Relaxed point defects in Li2HgSiO4 (Pmn21)

Each is one defect in a periodic cell, named by the atoms that it adds and removes. Nearby atoms may have rearranged, and its site needn't be the most stable one. Unless it was free, the lattice is the bulk crystal's, which may come from another functional.

One interstitial H atom (HHg8Li16O32Si8, charge +1), loosely relaxed in HSE06:
65
Lattice="6.56 5.3105 -5.126 6.56 -5.3105 -5.126 -6.56 5.3105 -5.126" pbc="T T T"
Li 4.867 4.373 -12.784
O 3.301 3.246 -12.46
O 4.576 6.228 -12.169
O 6.56 3.878 -11.876
Li 1.668 0.927 -10.232
Li 4.903 0.946 -10.208
Li 11.453 0.927 -10.23
Li 8.219 0.95 -10.204
Hg 3.298 3.667 -10.234
Si 6.561 3.667 -10.247
Li 1.631 6.219 -10.232
Li 4.903 6.239 -10.211
O 0 2.019 -9.878
O 6.561 2.058 -9.918
O 0.001 7.374 -9.932
O 1.304 4.377 -9.609
O 5.257 4.416 -9.598
O 3.281 1.507 -9.323
O 9.84 1.509 -9.323
O 3.257 6.797 -9.322
Li 1.812 4.367 -7.762
Li 1.693 -0.94 -7.656
Hg 0.001 1.371 -7.703
Hg 6.56 1.642 -7.663
Si 3.299 1.66 -7.703
Si 9.826 1.664 -7.703
Li -1.789 4.379 -7.745
Li 4.924 4.374 -7.661
Si -3.253 6.955 -7.7
Si 3.247 6.951 -7.698
Hg -0.008 7.144 -7.723
Li 4.912 -0.943 -7.615
Li 8.208 -0.939 -7.612
O 3.254 -2.07 -7.329
O -3.291 3.262 -7.323
O 3.301 3.257 -7.323
O -1.939 6.197 -7.055
O 1.93 6.19 -7.058
O 1.987 0.917 -7.043
O 4.587 0.896 -7.041
O 8.536 0.904 -7.041
O 4.553 6.199 -7.048
O 6.559 -1.55 -6.754
O 6.562 3.835 -6.768
H 0.064 4.9 -6.775
O 0.013 3.944 -6.676
Si 6.561 -1.693 -5.129
Hg 3.272 -1.639 -5.102
Li 1.657 0.928 -5.086
Li 4.93 0.91 -5.105
Hg -3.293 3.64 -5.083
Hg 3.292 3.644 -5.083
Si 6.561 3.676 -5.149
Si 0.002 3.651 -4.984
O 0.001 2.05 -4.807
O 1.306 -0.896 -4.473
O 5.263 -0.93 -4.477
O -5.262 4.418 -4.468
O 5.264 4.417 -4.469
O -1.315 4.41 -4.428
O 1.316 4.413 -4.423
O 3.301 1.489 -4.198
Li 1.64 -0.934 -2.536
Hg -0.005 1.561 -2.468
O 2 0.894 -1.926

One interstitial H atom (HHg8Li16O32Si8, atomic moments summing to 0.7 μB), relaxed in HSE06:
65
Lattice="6.56 5.3105 -5.126 6.56 -5.3105 -5.126 -6.56 5.3105 -5.126" pbc="T T T"
Li 4.88 4.365 -12.78
O 3.309 3.234 -12.466
O 4.568 6.213 -12.154
O 6.563 3.895 -11.874
Si 6.563 3.687 -10.25
Li 1.661 0.926 -10.231
Li 11.463 0.926 -10.23
Li 4.906 0.951 -10.216
Li 8.218 0.953 -10.214
Si 0.003 3.634 -10.246
Hg 3.296 3.665 -10.233
Li 1.626 6.225 -10.227
Li 4.903 6.243 -10.215
O 0.002 7.381 -9.967
O 0.002 2.033 -9.889
O 6.562 2.08 -9.918
O 1.303 4.39 -9.59
O 5.261 4.435 -9.596
O 3.28 1.491 -9.319
O 9.843 1.491 -9.318
O 3.26 6.784 -9.314
Li 1.841 4.378 -7.758
Li 1.683 -0.946 -7.652
Hg 0.003 1.387 -7.705
Si 3.3 1.643 -7.699
Si 9.826 1.645 -7.699
Hg 6.562 1.656 -7.657
Li -1.821 4.378 -7.749
Li 4.935 4.384 -7.667
Si -3.256 6.941 -7.692
Si 3.256 6.939 -7.69
Hg -0.003 7.114 -7.718
Li 4.923 -0.938 -7.618
Li 8.202 -0.936 -7.618
O 3.253 -2.079 -7.336
O -3.304 3.245 -7.335
O 3.314 3.243 -7.334
O 1.997 0.903 -7.027
O 4.587 0.882 -7.036
O 8.538 0.885 -7.036
O -1.966 6.166 -7.031
O 1.966 6.163 -7.034
O 4.563 6.197 -7.037
O 6.564 3.858 -6.768
H 0.029 4.901 -6.842
O 6.562 -1.517 -6.743
O 0.004 3.94 -6.69
Si 6.562 3.685 -5.151
Hg 3.271 -1.642 -5.103
Li 1.66 0.933 -5.089
Li 4.94 0.915 -5.101
Hg -3.295 3.646 -5.082
Hg 3.298 3.647 -5.081
Si 0.002 3.667 -5.003
O 0.002 2.065 -4.84
O 1.303 -0.875 -4.469
O 5.264 -0.92 -4.463
O -5.265 4.424 -4.46
O 5.269 4.424 -4.462
O -1.309 4.419 -4.426
O 1.312 4.42 -4.426
O 3.304 1.473 -4.19
Li 1.632 -0.925 -2.541
Hg 0 1.583 -2.492
O 1.997 0.889 -1.913

One interstitial H atom (HHg8Li16O32Si8, charge -1), loosely relaxed in HSE06:
65
Lattice="6.56 5.3105 -5.126 6.56 -5.3105 -5.126 -6.56 5.3105 -5.126" pbc="T T T"
Li 4.978 4.472 -12.758
Si 3.306 6.951 -12.775
O 3.3 3.242 -12.449
O 4.46 6.151 -12.001
O 6.581 3.794 -11.864
Li 1.613 0.928 -10.209
Li 4.909 0.925 -10.207
Li 8.248 0.928 -10.214
Li 11.534 0.93 -10.215
Hg 3.294 3.644 -10.208
Si 6.576 3.622 -10.248
Li 1.655 6.221 -10.239
Li 4.922 6.202 -10.181
O 6.577 2.014 -9.937
O 0.017 7.328 -9.905
O 1.302 4.376 -9.635
O 5.276 4.357 -9.576
O 3.258 1.469 -9.273
O 9.891 1.48 -9.281
O 3.266 6.791 -9.304
H 0.066 0.494 -8.524
Li 4.896 -0.866 -7.691
Li 8.27 -0.869 -7.69
Hg 6.592 1.611 -7.697
Hg 0.034 1.862 -7.659
Li -1.631 4.393 -7.69
Li 1.664 4.391 -7.685
Si -3.248 6.948 -7.676
Si 3.284 6.943 -7.682
Hg 0.015 6.998 -7.667
Li 1.627 -0.843 -7.633
Si 3.299 1.63 -7.64
Li 4.947 4.369 -7.644
O 3.304 -2.073 -7.331
O -3.234 3.265 -7.346
O 3.264 3.256 -7.342
O 4.669 0.961 -7.049
O 8.509 0.955 -7.041
O -1.937 6.204 -7.023
O 1.971 6.205 -7.03
O 4.563 6.164 -7.042
O 6.583 -1.218 -6.88
O 2.168 0.813 -6.849
O 6.577 3.805 -6.758
O 0.015 3.774 -6.725
O 6.566 -3.214 -5.266
Si 6.574 -1.594 -5.3
Hg 3.29 -1.651 -5.094
Li 4.94 0.916 -5.117
Hg -3.265 3.627 -5.108
Si 0.019 3.647 -5.082
Hg 3.309 3.63 -5.106
Si 6.578 3.618 -5.147
Li 1.674 0.895 -5.043
O 0.02 2.057 -4.686
O 5.286 -0.927 -4.517
O -5.23 4.347 -4.487
O -1.294 4.411 -4.492
O 1.333 4.412 -4.496
O 5.272 4.354 -4.483
O 1.311 -0.951 -4.442
O 3.331 1.487 -4.171
Li 1.651 -0.935 -2.514
Hg 0.014 1.724 -2.465
O 2.029 0.864 -1.911
